Relaxed surfaces of Mn2As2LaYTe2 (Pmm2)

Miller indices refer to the conventional cell with roughly a = 4.4 Å, b = 4.1 Å, c = 11.4 Å. A slab's termination, or an adsorbate's site, needn't be the most stable one. Unless it was free, the lattice is the bulk crystal's, which may come from another functional.

A (001) slab (2 As, 1 La, 2 Mn, 2 Te and 1 Y atoms), relaxed in r2SCAN+rVV10 with the first 4 atoms held:
8
Lattice="4.1304 0 0 0 4.4325 0 0 0 24.7279" pbc="T T F"
As 0 0 11.125
Mn 0 2.216 12.397
Mn 2.065 0 12.62
As 2.065 2.216 13.896
Te 0 2.216 7.731
La 2.065 0 8.864
Y 0 2.216 16.008
Te 2.065 0 17.033

A (110) slab (16 As, 8 La, 16 Mn, 16 Te and 8 Y atoms, net moment 0.8 μB), relaxed in r2SCAN+rVV10 with the first 28 atoms held:
64
Lattice="6.0587 0 0 0 22.9102 0 0 0 27.7272" pbc="T T F"
Mn 4.651 0.094 12.353
Y 1.621 3.516 12.353
Te 4.651 4.382 12.353
Te 1.621 6.749 12.353
La 4.651 7.791 12.353
Mn 1.621 11.325 12.353
Mn 4.651 11.549 12.353
Y 1.621 14.972 12.353
Te 4.651 15.837 12.353
Te 1.621 18.204 12.353
La 4.651 19.246 12.353
Mn 1.621 22.781 12.353
As 0.214 1.37 13.864
As 3.243 10.054 13.864
As 0.214 12.825 13.864
As 3.243 21.509 13.864
Mn 1.835 0.094 15.374
Y 4.864 3.516 15.374
Te 1.835 4.382 15.374
Te 4.864 6.749 15.374
La 1.835 7.791 15.374
Mn 4.864 11.325 15.374
Mn 1.835 11.549 15.374
Y 4.864 14.972 15.374
Te 1.835 15.837 15.374
Te 4.864 18.204 15.374
La 1.835 19.246 15.374
Mn 4.864 22.781 15.374
As 2.789 10.131 8.132
As 5.695 12.918 8.382
Te 1.034 3.334 8.937
Te 4.393 6.684 9.084
Te 4.471 18.405 9.071
La 1.391 7.946 9.26
Te 1.429 15.882 9.265
Mn 1.383 11.625 9.429
La 1.454 19.17 9.391
Y 4.196 3.736 9.54
Mn 4.344 11.26 9.528
Y 4.408 15.138 9.466
Mn 1.172 0.628 9.68
Mn 3.597 21.973 9.913
As 6.033 21.588 10.711
As 0.001 10.032 10.896
As 3.004 12.874 10.932
As 3.148 1.43 10.959
As 3.482 1.419 16.796
As 3.338 12.885 16.769
As 0.426 21.487 16.831
As 0.452 10.133 17.016
Mn 2.889 10.517 17.814
Mn 5.313 12.083 18.047
Y 2.29 15.191 18.188
Mn 2.142 22.715 18.199
Mn 5.103 0.17 18.298
Y 2.078 3.682 18.261
La 5.031 7.715 18.336
Te 5.056 4.427 18.463
La 5.095 19.402 18.467
Te 2.093 18.139 18.643
Te 2.014 6.949 18.657
Te 5.452 14.789 18.79
As 0.79 1.462 19.345
As 3.697 21.587 19.596

A (110) slab (16 As, 8 La, 16 Mn, 16 Te and 8 Y atoms, net moment 2.3 μB), relaxed in r2SCAN+rVV10 with the first 28 atoms held:
64
Lattice="6.0587 0 0 0 22.9102 0 0 0 27.7272" pbc="T T F"
Mn 4.651 0.094 12.353
Y 1.621 3.516 12.353
Te 4.651 4.382 12.353
Te 1.621 6.749 12.353
La 4.651 7.791 12.353
Mn 1.621 11.325 12.353
Mn 4.651 11.549 12.353
Y 1.621 14.972 12.353
Te 4.651 15.837 12.353
Te 1.621 18.204 12.353
La 4.651 19.246 12.353
Mn 1.621 22.781 12.353
As 0.214 1.37 13.864
As 3.243 10.054 13.864
As 0.214 12.825 13.864
As 3.243 21.509 13.864
Mn 1.835 0.094 15.374
Y 4.864 3.516 15.374
Te 1.835 4.382 15.374
Te 4.864 6.749 15.374
La 1.835 7.791 15.374
Mn 4.864 11.325 15.374
Mn 1.835 11.549 15.374
Y 4.864 14.972 15.374
Te 1.835 15.837 15.374
Te 4.864 18.204 15.374
La 1.835 19.246 15.374
Mn 4.864 22.781 15.374
As 2.954 10.131 8.147
As 5.607 12.899 8.16
Te 1.032 3.318 8.93
Te 4.419 6.69 9.108
Te 4.416 18.382 9.083
La 1.423 8.023 9.26
Te 1.376 15.802 9.255
Mn 1.388 11.646 9.392
La 1.399 19.086 9.374
Y 4.195 3.747 9.537
Mn 4.382 11.414 9.473
Y 4.36 15.05 9.472
Mn 1.165 0.63 9.683
Mn 3.606 21.998 9.903
As 6.042 21.573 10.702
As 6.028 10.064 10.881
As 3.15 1.426 10.954
As 3.011 12.876 10.961
As 3.475 1.421 16.766
As 3.336 12.881 16.773
As 0.458 21.519 16.846
As 0.443 10.118 17.025
Mn 2.879 10.543 17.824
Mn 5.321 12.085 18.045
Y 2.291 15.202 18.191
Mn 5.098 0.191 18.335
Y 2.125 3.595 18.255
Mn 2.104 22.869 18.255
La 5.087 7.631 18.353
Te 5.109 4.347 18.472
La 5.062 19.478 18.468
Te 2.07 6.927 18.644
Te 2.067 18.145 18.62
Te 5.454 14.773 18.798
As 0.878 1.444 19.567
As 3.532 21.586 19.58

A (103) slab (8 As, 4 La, 8 Mn, 8 Te and 4 Y atoms, net moment 0.5 μB), relaxed in r2SCAN+rVV10 with the first 12 atoms held:
32
Lattice="4.1304 0 0 0 17.5513 0 0 0 27.0814" pbc="T T F"
As 2.065 0.785 11.849
Mn 2.065 3.297 12.329
La 2.065 9.108 12.375
Te 2.065 14.692 12.684
Te 0 11.467 13.031
Y 0 16.935 13.475
Mn 0 5.122 13.606
As 0 7.631 14.089
As 2.065 4.143 14.742
Mn 2.065 6.655 15.222
La 2.065 12.466 15.268
Te 2.065 0.499 15.577
As 0 1.289 8.338
Mn 0 16.327 8.356
As 2.065 15.22 9.012
Mn 2.065 0.272 9.353
La 2.065 5.56 9.645
Te 2.065 11.348 9.817
Te 0 7.877 10.035
Y 0 13.464 10.47
Mn 0 1.723 10.766
As 0 4.217 11.23
Te 0 14.741 16.062
Mn 0 8.425 16.49
Y 0 5.289 17.026
As 0 10.905 17.013
Y 0 1.817 17.353
As 2.065 7.318 17.629
Mn 2.065 9.817 17.752
La 2.065 15.903 18.067
Te 2.065 3.606 18.648
Te 0 0.003 19.682

A (101) slab (6 As, 3 La, 6 Mn, 6 Te and 3 Y atoms), relaxed in r2SCAN+rVV10 with the first 8 atoms held:
24
Lattice="4.1304 0 0 0 12.2828 0 0 0 26.8289" pbc="T T F"
Te 2.065 8.196 11.954
Mn 0 0.921 12.393
As 2.065 11.805 12.934
La 2.065 5.017 13.184
Y 0 9.803 13.709
As 0 2.906 14.001
Mn 2.065 1.512 14.54
Te 0 6.789 14.875
Te 2.065 6.483 7.738
Mn 0 11.509 8.603
As 2.065 10.24 8.888
La 2.065 3.637 9.053
Y 0 8.064 9.457
As 0 1.459 9.803
Mn 2.065 0.023 10.394
Te 0 5.182 10.788
Te 2.065 9.776 15.952
Mn 0 2.513 16.54
As 2.065 1.071 17.169
La 2.065 6.915 17.521
Y 0 11.268 17.533
As 0 4.592 18.041
Mn 2.065 3.312 18.342
Te 0 8.809 19.17
